Relaxed structures from a DFT study of the Si vacancy at the 90° Shockley partial in Si (Fd-3m)

They can include metastable forms and reference structures, such as a clean host or a free molecule. Learned potentials proposed many of the starting structures, and made any amorphous part.

The defect in the dipole's cell (Si575), relaxed in r2SCAN:
575
Lattice="18.8433 -18.9121 -0.0004 21.0148 18.9121 -0.0003 0 0 15.3992" pbc="T T T"
Si 16.516 -15.38 0.031
Si 16.435 -13.018 0.012
Si 23.08 -12.998 0.04
Si 18.653 -12.222 0.019
Si 25.252 -12.166 0.042
Si 11.922 -9.886 0
Si 25.219 -9.834 0.004
Si 7.478 -6.665 0.036
Si 9.707 -5.795 0.033
Si 35.494 0.351 0.017
Si 35.306 2.719 0.007
Si 28.497 9.845 0.014
Si 15.152 12.201 0.04
Si 21.754 12.208 0.029
Si 17.334 13.003 0.028
Si 23.97 12.994 0.035
Si 21.006 -16.158 0.075
Si 9.699 -3.376 0.058
Si 31.725 -2.85 0.137
Si 5.069 -2.753 0.091
Si 37.829 -0.409 0.062
Si 8.651 2.899 0.126
Si 4.339 3.563 0.088
Si 17.237 15.353 0.061
Si 23.872 15.354 0.07
Si 19.41 16.161 0.057
Si 4.741 -0.396 0.241
Si 2.482 0.398 0.161
Si 30.869 -0.66 0.355
Si 9.098 0.62 0.524
Si 11.367 0.631 1.426
Si 28.85 -0.703 1.642
Si 15.748 -0.395 1.705
Si 13.15 -3.479 1.822
Si 15.45 -2.743 1.829
Si 22.352 -0.388 1.831
Si 18.009 0.398 1.78
Si 24.582 0.416 1.828
Si 18.283 2.75 1.835
Si 11.778 2.915 1.789
Si 13.992 3.603 1.814
Si 13.078 -13.042 1.932
Si 15.305 -12.227 1.932
Si 15.287 -9.854 1.91
Si 21.931 -9.863 1.923
Si 28.518 -9.8 1.89
Si 17.518 -9.066 1.91
Si 24.125 -9.062 1.924
Si 10.815 -9.048 1.929
Si 30.734 -6.805 1.911
Si 17.552 -6.702 1.879
Si 24.134 -6.725 1.897
Si 10.829 -6.637 1.941
Si 26.334 -5.97 1.889
Si 13.085 -5.864 1.87
Si 19.784 -5.908 1.884
Si 26.364 -3.646 1.878
Si 19.886 -3.548 1.856
Si 28.566 -2.992 1.876
Si 22.117 -2.742 1.866
Si 31.923 2.648 1.942
Si 24.947 2.755 1.865
Si 20.521 3.549 1.851
Si 27.246 3.498 1.879
Si 34.154 3.498 1.94
Si 14.052 5.943 1.858
Si 20.629 5.908 1.881
Si 27.33 5.867 1.898
Si 29.607 6.57 1.905
Si 16.255 6.717 1.877
Si 22.863 6.697 1.89
Si 9.686 6.798 1.874
Si 29.618 8.993 1.924
Si 16.273 9.065 1.915
Si 22.898 9.06 1.918
Si 11.905 9.797 1.898
Si 25.131 9.843 1.926
Si 18.474 9.857 1.918
Si 18.434 12.211 1.948
Si 17.666 -16.158 1.964
Si 19.87 -15.365 1.983
Si 19.771 -13.01 1.951
Si 21.97 -12.215 1.957
Si 32.894 -5.952 1.972
Si 6.322 -5.894 1.965
Si 32.825 -3.612 2.046
Si 6.25 -3.52 2.002
Si 34.964 -2.757 1.985
Si 8.47 -2.652 2.018
Si 1.36 -0.408 2.046
Si 34.484 -0.429 2.022
Si 38.932 0.388 1.997
Si 5.441 2.765 2.022
Si 7.569 3.659 2.038
Si 7.508 5.99 1.973
Si 25.108 12.214 1.954
Si 20.632 13.005 1.953
Si 20.526 15.362 1.982
Si 22.725 16.149 1.994
Si 32.162 0.301 2.144
Si 5.816 0.419 2.185
Si 8.095 -0.313 2.38
Si 12.383 -0.303 3.424
Si 27.984 0.302 3.602
Si 14.678 0.409 3.608
Si 12.03 -2.648 3.739
Si 19.065 -0.398 3.728
Si 25.706 -0.407 3.697
Si 14.998 2.756 3.734
Si 10.776 3.761 3.741
Si 18.632 -9.85 3.841
Si 14.167 -9.057 3.832
Si 20.847 -9.057 3.844
Si 27.418 -9.057 3.819
Si 14.197 -6.674 3.801
Si 20.876 -6.698 3.815
Si 27.416 -6.74 3.816
Si 29.636 -6.066 3.823
Si 16.451 -5.906 3.8
Si 23.088 -5.896 3.819
Si 29.633 -3.766 3.81
Si 16.549 -3.542 3.764
Si 23.184 -3.54 3.795
Si 18.808 -2.752 3.778
Si 25.401 -2.754 3.793
Si 21.31 0.411 3.76
Si 28.382 2.65 3.777
Si 21.6 2.761 3.781
Si 17.219 3.549 3.764
Si 23.86 3.553 3.794
Si 17.318 5.91 3.802
Si 23.968 5.913 3.815
Si 10.78 6.066 3.788
Si 13 6.743 3.793
Si 19.538 6.699 3.81
Si 26.223 6.681 3.826
Si 13.002 9.061 3.824
Si 19.568 9.058 3.839
Si 26.256 9.057 3.849
Si 21.784 9.849 3.846
Si 15.191 9.856 3.847
Si 21 -16.158 3.914
Si 16.541 -15.36 3.887
Si 16.447 -12.999 3.863
Si 23.079 -12.998 3.887
Si 18.664 -12.211 3.87
Si 25.252 -12.164 3.892
Si 11.929 -9.861 3.856
Si 25.221 -9.832 3.854
Si 7.482 -6.671 3.879
Si 9.71 -5.797 3.879
Si 9.701 -3.378 3.905
Si 5.068 -2.752 3.934
Si 37.885 -0.398 3.944
Si 35.597 0.389 3.938
Si 35.338 2.753 3.878
Si 30.72 3.365 3.865
Si 4.335 3.562 3.932
Si 30.715 5.779 3.863
Si 32.946 6.65 3.858
Si 28.502 9.836 3.854
Si 15.154 12.194 3.891
Si 21.751 12.21 3.872
Si 17.332 13.009 3.875
Si 23.969 12.994 3.882
Si 17.229 15.362 3.906
Si 23.871 15.355 3.912
Si 19.407 16.163 3.911
Si 31.753 -2.87 3.994
Si 2.468 0.396 3.97
Si 8.65 2.898 3.976
Si 4.732 -0.397 4.068
Si 31.298 -0.589 4.318
Si 9.099 0.62 4.373
Si 11.365 0.632 5.276
Si 29.086 -0.621 5.407
Si 15.749 -0.394 5.566
Si 18.011 0.399 5.649
Si 11.777 2.916 5.641
Si 28.521 -9.793 5.742
Si 17.56 -6.692 5.731
Si 24.165 -6.694 5.747
Si 13.087 -5.856 5.722
Si 19.792 -5.901 5.737
Si 26.37 -5.924 5.737
Si 26.434 -3.588 5.717
Si 13.151 -3.474 5.675
Si 19.899 -3.541 5.709
Si 28.65 -2.901 5.715
Si 15.451 -2.741 5.683
Si 22.135 -2.736 5.718
Si 22.418 -0.387 5.67
Si 24.68 0.402 5.65
Si 24.975 2.749 5.708
Si 18.283 2.75 5.689
Si 20.521 3.549 5.71
Si 27.276 3.484 5.711
Si 13.991 3.605 5.669
Si 14.051 5.946 5.717
Si 20.631 5.908 5.733
Si 27.34 5.862 5.742
Si 16.253 6.726 5.733
Si 22.865 6.698 5.745
Si 9.686 6.803 5.725
Si 11.903 9.819 5.747
Si 17.698 -16.141 5.815
Si 19.895 -15.35 5.833
Si 13.094 -13.014 5.788
Si 19.789 -12.994 5.8
Si 15.322 -12.21 5.786
Si 21.986 -12.199 5.806
Si 15.296 -9.84 5.762
Si 21.948 -9.845 5.773
Si 17.528 -9.056 5.762
Si 10.817 -9.031 5.785
Si 24.144 -9.038 5.774
Si 30.736 -6.777 5.759
Si 10.83 -6.625 5.795
Si 32.91 -5.955 5.832
Si 6.323 -5.895 5.809
Si 6.249 -3.52 5.846
Si 34.988 -2.753 5.845
Si 39.029 0.411 5.838
Si 31.967 2.66 5.819
Si 34.185 3.529 5.802
Si 7.508 5.993 5.824
Si 29.599 6.626 5.78
Si 29.612 9.029 5.787
Si 16.27 9.077 5.775
Si 22.899 9.062 5.769
Si 25.132 9.844 5.779
Si 18.475 9.858 5.766
Si 18.438 12.211 5.793
Si 25.108 12.215 5.803
Si 20.638 13.002 5.801
Si 20.535 15.358 5.827
Si 22.734 16.149 5.84
Si 32.849 -3.622 5.908
Si 8.469 -2.652 5.864
Si 1.418 -0.402 5.889
Si 34.615 -0.406 5.939
Si 5.438 2.767 5.869
Si 7.567 3.661 5.886
Si 5.805 0.419 6.022
Si 8.086 -0.313 6.223
Si 32.338 0.328 6.206
Si 12.373 -0.304 7.274
Si 28.119 0.32 7.429
Si 25.812 -0.393 7.538
Si 14.664 0.408 7.457
Si 16.557 -3.536 7.615
Si 23.22 -3.523 7.642
Si 18.821 -2.747 7.63
Si 25.446 -2.731 7.639
Si 12.025 -2.648 7.589
Si 19.11 -0.397 7.581
Si 21.382 0.403 7.614
Si 28.419 2.669 7.623
Si 14.996 2.752 7.584
Si 21.618 2.757 7.631
Si 17.216 3.549 7.613
Si 23.881 3.537 7.642
Si 10.773 3.767 7.592
Si 17.32 5.908 7.649
Si 10.78 6.075 7.64
Si 12.996 6.763 7.647
Si 16.578 -15.336 7.739
Si 16.471 -12.979 7.714
Si 23.087 -12.988 7.739
Si 18.684 -12.194 7.721
Si 25.26 -12.151 7.743
Si 11.936 -9.847 7.708
Si 18.647 -9.835 7.692
Si 25.232 -9.816 7.705
Si 14.175 -9.046 7.683
Si 20.862 -9.042 7.694
Si 27.428 -9.034 7.669
Si 7.475 -6.658 7.733
Si 14.202 -6.665 7.652
Si 20.894 -6.684 7.665
Si 27.436 -6.713 7.667
Si 29.653 -6.021 7.677
Si 16.457 -5.899 7.651
Si 23.11 -5.879 7.669
Si 9.707 -5.792 7.732
Si 29.667 -3.714 7.669
Si 35.386 2.778 7.725
Si 30.75 3.398 7.712
Si 30.729 5.807 7.713
Si 23.975 5.903 7.666
Si 19.538 6.701 7.657
Si 26.23 6.666 7.676
Si 32.961 6.669 7.713
Si 26.257 9.05 7.7
Si 12.997 9.089 7.68
Si 19.571 9.058 7.685
Si 15.189 9.878 7.711
Si 21.787 9.85 7.695
Si 28.495 9.856 7.712
Si 21.757 12.21 7.721
Si 17.347 13.003 7.725
Si 23.972 12.996 7.731
Si 21.013 -16.151 7.767
Si 9.696 -3.374 7.757
Si 5.073 -2.752 7.784
Si 38.019 -0.389 7.779
Si 2.494 0.404 7.828
Si 35.799 0.436 7.754
Si 8.647 2.902 7.826
Si 4.345 3.571 7.784
Si 15.155 12.224 7.768
Si 17.255 15.35 7.752
Si 23.876 15.356 7.762
Si 19.432 16.16 7.758
Si 31.8 -2.853 7.869
Si 4.747 -0.394 7.923
Si 9.086 0.621 8.222
Si 31.414 -0.578 8.32
Si 11.355 0.63 9.125
Si 29.182 -0.572 9.312
Si 15.744 -0.395 9.404
Si 13.149 -3.475 9.524
Si 15.449 -2.741 9.529
Si 22.502 -0.388 9.536
Si 18.005 0.399 9.478
Si 24.816 0.386 9.534
Si 18.285 2.75 9.533
Si 11.774 2.912 9.489
Si 13.988 3.601 9.514
Si 13.12 -12.997 9.637
Si 15.34 -12.194 9.636
Si 15.307 -9.827 9.612
Si 21.957 -9.836 9.625
Si 28.529 -9.769 9.594
Si 10.817 -9.029 9.637
Si 17.537 -9.046 9.612
Si 24.154 -9.024 9.626
Si 17.57 -6.684 9.58
Si 24.182 -6.679 9.599
Si 30.744 -6.717 9.627
Si 10.828 -6.624 9.646
Si 13.086 -5.856 9.573
Si 19.804 -5.893 9.585
Si 26.389 -5.899 9.589
Si 26.467 -3.561 9.573
Si 19.919 -3.533 9.557
Si 28.68 -2.843 9.576
Si 22.163 -2.73 9.567
Si 24.998 2.742 9.562
Si 32.014 2.708 9.644
Si 27.294 3.462 9.566
Si 20.523 3.552 9.551
Si 27.348 5.848 9.597
Si 14.052 5.941 9.558
Si 20.63 5.911 9.579
Si 29.598 6.634 9.626
Si 16.255 6.718 9.578
Si 22.865 6.698 9.589
Si 9.691 6.821 9.577
Si 29.61 9.036 9.636
Si 16.277 9.065 9.618
Si 22.899 9.062 9.617
Si 18.48 9.85 9.614
Si 25.131 9.843 9.627
Si 11.906 9.863 9.606
Si 18.449 12.2 9.64
Si 17.713 -16.14 9.671
Si 19.906 -15.344 9.687
Si 19.795 -12.989 9.654
Si 21.992 -12.191 9.659
Si 6.32 -5.89 9.666
Si 32.915 -5.886 9.716
Si 6.246 -3.516 9.702
Si 8.467 -2.65 9.717
Si 35.023 -2.745 9.679
Si 34.837 -0.378 9.697
Si 39.074 0.416 9.709
Si 5.442 2.773 9.723
Si 34.225 3.551 9.65
Si 7.57 3.669 9.739
Si 7.514 6.004 9.675
Si 25.108 12.215 9.654
Si 20.646 12.999 9.651
Si 20.548 15.353 9.678
Si 22.743 16.15 9.693
Si 32.854 -3.524 9.832
Si 1.449 -0.398 9.752
Si 5.803 0.422 9.884
Si 32.654 0.433 10.026
Si 8.084 -0.311 10.079
Si 12.374 -0.303 11.121
Si 14.668 0.408 11.303
Si 12.025 -2.647 11.439
Si 19.087 -0.398 11.404
Si 21.345 0.407 11.419
Si 14.996 2.753 11.43
Si 10.773 3.763 11.439
Si 18.644 -9.84 11.542
Si 14.172 -9.052 11.533
Si 20.859 -9.043 11.544
Si 27.45 -8.989 11.52
Si 14.2 -6.67 11.502
Si 20.895 -6.684 11.515
Si 27.474 -6.651 11.522
Si 16.453 -5.904 11.498
Si 23.113 -5.877 11.519
Si 29.689 -5.893 11.541
Si 16.553 -3.54 11.46
Si 23.232 -3.52 11.496
Si 18.814 -2.749 11.469
Si 25.47 -2.731 11.504
Si 25.951 -0.41 11.468
Si 28.381 0.289 11.471
Si 28.443 2.663 11.489
Si 21.612 2.759 11.471
Si 30.74 3.413 11.529
Si 17.218 3.547 11.459
Si 23.876 3.543 11.48
Si 30.73 5.815 11.549
Si 17.321 5.906 11.498
Si 23.972 5.906 11.51
Si 10.781 6.069 11.485
Si 19.538 6.701 11.508
Si 26.228 6.667 11.52
Si 12.998 6.75 11.487
Si 26.257 9.05 11.548
Si 13.002 9.072 11.513
Si 19.571 9.059 11.539
Si 21.787 9.849 11.546
Si 15.195 9.857 11.549
Si 21.015 -16.148 11.625
Si 16.577 -15.349 11.591
Si 16.465 -12.992 11.566
Si 23.095 -12.979 11.59
Si 18.678 -12.2 11.574
Si 25.269 -12.134 11.593
Si 11.936 -9.852 11.558
Si 25.25 -9.791 11.554
Si 7.476 -6.661 11.586
Si 9.706 -5.792 11.583
Si 29.724 -3.532 11.563
Si 9.696 -3.374 11.608
Si 5.07 -2.75 11.64
Si 38.054 -0.401 11.644
Si 35.845 0.4 11.629
Si 35.393 2.74 11.576
Si 4.348 3.576 11.638
Si 32.957 6.662 11.555
Si 28.496 9.85 11.566
Si 15.166 12.196 11.601
Si 21.756 12.209 11.575
Si 17.355 12.988 11.568
Si 23.971 12.996 11.584
Si 17.266 15.33 11.588
Si 23.874 15.356 11.618
Si 19.441 16.149 11.61
Si 2.484 0.404 11.707
Si 8.648 2.9 11.676
Si 31.831 -2.531 11.782
Si 4.741 -0.393 11.788
Si 9.09 0.62 12.074
Si 32.376 -0.063 12.368
Si 11.36 0.631 12.975
Si 15.747 -0.395 13.251
Si 22.411 -0.39 13.335
Si 18.009 0.398 13.323
Si 24.677 0.396 13.304
Si 31.887 2.361 13.336
Si 11.776 2.913 13.338
Si 28.523 -9.787 13.435
Si 30.735 -6.767 13.442
Si 17.55 -6.708 13.428
Si 24.176 -6.681 13.449
Si 13.085 -5.859 13.422
Si 19.784 -5.91 13.431
Si 26.384 -5.898 13.448
Si 13.15 -3.476 13.372
Si 19.895 -3.547 13.398
Si 15.45 -2.742 13.377
Si 22.132 -2.74 13.403
Si 34.57 -0.496 13.373
Si 18.284 2.749 13.381
Si 24.975 2.743 13.401
Si 20.522 3.549 13.397
Si 27.278 3.468 13.411
Si 13.99 3.601 13.363
Si 14.052 5.942 13.406
Si 20.63 5.909 13.429
Si 27.339 5.85 13.441
Si 16.256 6.716 13.428
Si 22.864 6.698 13.437
Si 9.687 6.807 13.42
Si 11.903 9.826 13.432
Si 17.698 -16.149 13.529
Si 19.895 -15.352 13.542
Si 19.789 -12.996 13.504
Si 15.285 -12.264 13.48
Si 21.987 -12.196 13.508
Si 15.275 -9.878 13.459
Si 21.953 -9.841 13.473
Si 17.511 -9.078 13.46
Si 10.814 -9.036 13.485
Si 24.15 -9.028 13.474
Si 10.828 -6.629 13.495
Si 6.32 -5.892 13.517
Si 32.9 -5.935 13.521
Si 26.456 -3.555 13.452
Si 28.673 -2.833 13.515
Si 35.011 -2.804 13.511
Si 34.107 3.39 13.459
Si 34.063 5.804 13.471
Si 7.51 5.996 13.522
Si 29.599 6.612 13.475
Si 29.611 9.02 13.489
Si 16.276 9.063 13.468
Si 22.898 9.061 13.468
Si 25.131 9.843 13.475
Si 18.477 9.855 13.468
Si 18.442 12.209 13.5
Si 25.108 12.214 13.505
Si 20.642 12.997 13.506
Si 20.539 15.351 13.537
Si 32.836 -3.592 13.595
Si 6.247 -3.518 13.554
Si 8.468 -2.651 13.569
Si 1.417 -0.403 13.63
Si 39.025 0.404 13.604
Si 5.441 2.769 13.574
Si 7.569 3.663 13.588
Si 22.735 16.148 13.55
Si 29.206 -0.537 13.659
Si 5.806 0.42 13.74
Si 8.088 -0.312 13.932
Si 12.378 -0.304 14.97
Si 14.672 0.407 15.152
Si 14.193 -6.684 15.349
Si 16.447 -5.912 15.347
Si 16.549 -3.545 15.309
Si 23.169 -3.549 15.341
Si 18.811 -2.753 15.319
Si 12.027 -2.648 15.288
Si 19.082 -0.4 15.257
Si 25.567 -0.408 15.286
Si 27.777 0.329 15.274
Si 21.339 0.406 15.273
Si 14.998 2.753 15.28
Si 21.606 2.758 15.321
Si 30.717 3.211 15.333
Si 17.219 3.545 15.309
Si 23.867 3.544 15.328
Si 10.776 3.764 15.289
Si 17.321 5.904 15.348
Si 10.78 6.07 15.333
Si 12.998 6.751 15.335
Si 18.626 -9.86 15.389
Si 14.159 -9.072 15.379
Si 20.842 -9.063 15.391
Si 27.414 -9.063 15.366
Si 20.87 -6.705 15.361
Si 27.411 -6.749 15.368
Si 29.634 -6.104 15.379
Si 23.082 -5.902 15.366
Si 29.641 -3.817 15.394
Si 25.378 -2.76 15.353
Si 28.335 2.637 15.363
Si 30.718 5.692 15.365
Si 23.97 5.907 15.359
Si 32.932 6.611 15.395
Si 19.538 6.7 15.358
Si 26.226 6.67 15.368
Si 12.998 9.073 15.36
Si 19.569 9.059 15.389
Si 26.255 9.051 15.396
Si 21.786 9.848 15.397
Si 15.189 9.861 15.394
